Relaxed structures: Im-3m Na(110) on P63/mmc ScTe(10-11)

5 cells of Na(110) on 1 of ScTe(10-11), with [001] along [1-210]; the film is strained by −1.5% and −4.2% in the plane and +2.0% along its normal. The learned potential PET-MAD placed the film on the substrate, for up to three pairs of terminations. DFT then relaxed up to 6 Å on each side of the interface, with the rest of the substrate held and the rest of the film rigid, and the same atoms of each slab alone.

The interface (Na20Sc16Te16), relaxed in r2SCAN+rVV10:
52
Lattice="4.1222 0 0 -2.0611 14.175 0 0 0 38.4" pbc="T T F"
Te 2.064 3.789 7.13
Te -0.002 7.678 7.412
Sc 2.056 9.546 8.407
Te -0.002 11.612 8.627
Sc 0.002 2.788 8.805
Sc 2.058 6.142 8.86
Sc 2.059 13.275 9.815
Te 2.06 1.172 10.261
Te -0.001 4.904 10.613
Te 2.059 8.41 10.947
Sc 0 10.502 11.423
Sc 2.061 3.514 12.175
Te 2.06 12.318 12.393
Sc 0 7.022 12.496
Sc 2.061 0.085 13.071
Te 0 2.12 13.771
Te 2.061 5.739 14.059
Te 0 9.358 14.347
Sc 2.061 11.393 15.047
Sc 0 4.441 15.569
Te -0.001 13.328 15.768
Sc 2.059 7.933 15.981
Sc -0.001 0.966 16.738
Te 2.06 3.046 17.163
Te 0 6.571 17.474
Te 2.062 10.227 17.775
Sc 0.002 12.245 18.355
Sc 2.061 5.354 19.059
Sc -0.002 8.78 19.207
Te 2.061 13.913 19.526
Sc 2.063 1.792 19.677
Te 0.002 3.769 20.578
Na 0.002 12.34 21.856
Na 0 6.684 22.017
Na 2.061 9.518 22.047
Na 0.001 1.028 22.593
Na 2.061 3.834 22.925
Na -0.002 9.558 25.244
Na 2.059 12.346 25.217
Na 2.06 6.735 25.311
Na 2.06 0.995 25.482
Na -0.001 3.866 25.718
Na -0.001 1.044 28.468
Na 2.06 3.879 28.468
Na -0.001 6.714 28.468
Na 2.06 9.549 28.468
Na -0.001 12.384 28.468
Na 2.064 1.047 31.414
Na 0.003 3.882 31.414
Na 2.064 6.717 31.414
Na 0.003 9.552 31.414
Na 2.064 12.387 31.414

The strained slab of Im-3m Na(110) alone (Na20), relaxed in r2SCAN+rVV10:
20
Lattice="4.1222 0 0 -2.0611 14.175 0 0 0 22.4" pbc="T T F"
Na 0.004 1.058 6.764
Na 2.065 3.894 6.764
Na 0.004 6.729 6.764
Na 2.065 9.563 6.764
Na 0.004 12.399 6.764
Na 2.06 1.057 9.71
Na -0.001 3.892 9.71
Na 2.06 6.727 9.71
Na -0.001 9.562 9.71
Na 2.06 12.397 9.71
Na 0.002 1.056 12.691
Na 2.062 3.89 12.691
Na 0.002 6.726 12.691
Na 2.062 9.56 12.691
Na 0.002 12.396 12.691
Na 2.067 1.059 15.636
Na 0.006 3.894 15.636
Na 2.067 6.729 15.636
Na 0.006 9.564 15.636
Na 2.067 12.399 15.636

The interface (Na20Sc16Te16), relaxed in r2SCAN+rVV10:
52
Lattice="4.1222 0 0 -2.0611 14.175 0 0 0 38.4" pbc="T T F"
Te 2.059 6.623 7.101
Sc -0.003 8.53 8.07
Te 2.06 10.638 8.252
Sc 2.062 2.087 8.58
Sc -0.004 5.097 8.603
Sc -0.002 12.341 9.444
Te 0 0.306 9.779
Te 2.06 4.09 10.435
Te -0.001 7.485 10.638
Sc 2.06 9.598 11.055
Sc 0 2.568 11.781
Te -0.002 11.418 12.039
Sc 2.06 6.2 12.311
Sc 2.061 13.361 12.731
Te 2.061 1.221 13.431
Te 0 4.84 13.718
Te 2.061 8.459 14.006
Sc 0 10.494 14.706
Sc 2.061 3.539 15.223
Te 2.061 12.422 15.445
Sc 0 7.071 15.635
Sc 2.06 0.06 16.428
Te 0 2.13 16.815
Te 2.061 5.683 17.081
Te -0.002 9.395 17.438
Sc 2.062 11.431 18.102
Sc 0 4.472 18.651
Sc 2.06 7.854 18.836
Te -0.001 13.117 19.261
Sc 0 1.003 19.388
Te 2.06 3 20.233
Te -0.001 6.726 20.563
Na 0 9.954 20.809
Na 2.058 12.437 22.005
Na -0.002 4.129 22.409
Na 2.057 1.059 22.636
Na 2.059 7.521 22.714
Na 2.05 10.057 25.149
Na -0.011 12.825 25.378
Na -0.008 1.476 25.545
Na 2.053 4.313 25.491
Na -0.009 7.184 25.65
Na 2.051 1.512 28.503
Na -0.01 4.347 28.503
Na 2.051 7.182 28.503
Na -0.01 10.017 28.503
Na 2.051 12.852 28.503
Na -0.006 1.515 31.449
Na 2.055 4.35 31.449
Na -0.006 7.185 31.449
Na 2.055 10.02 31.449
Na -0.006 12.855 31.449
